Relaxed crystal structures

La4Zn3Bi8 (I-42m), relaxed in r2SCAN+rVV10:
{"group": "I-42m", "cell": {"a": 6.5, "c": 20.651}, "sites": [["La", "8i", 0.246, 0.246, 0.1263], ["Zn", "2a", 0, 0, 0], ["Zn", "4c", 0, 0.5, 0], ["Bi", "4d", 0, 0.5, 0.25], ["Bi", "4e", 0, 0, 0.251], ["Bi", "8i", 0.2462, 0.2462, 0.4212]]}

Ca2ZnBi2 (Cmc21), relaxed in r2SCAN+rVV10:
{"group": "Cmc2_1", "cell": {"a": 4.629, "b": 17.256, "c": 7.296}, "sites": [["Ca", "4a", 0, 0.0162, 0], ["Ca", "4a", 0, 0.2028, 0.3004], ["Zn", "4a", 0, 0.4094, 0.1629], ["Bi", "4a", 0, 0.1697, 0.7613], ["Bi", "4a", 0, 0.429, 0.7758]]}
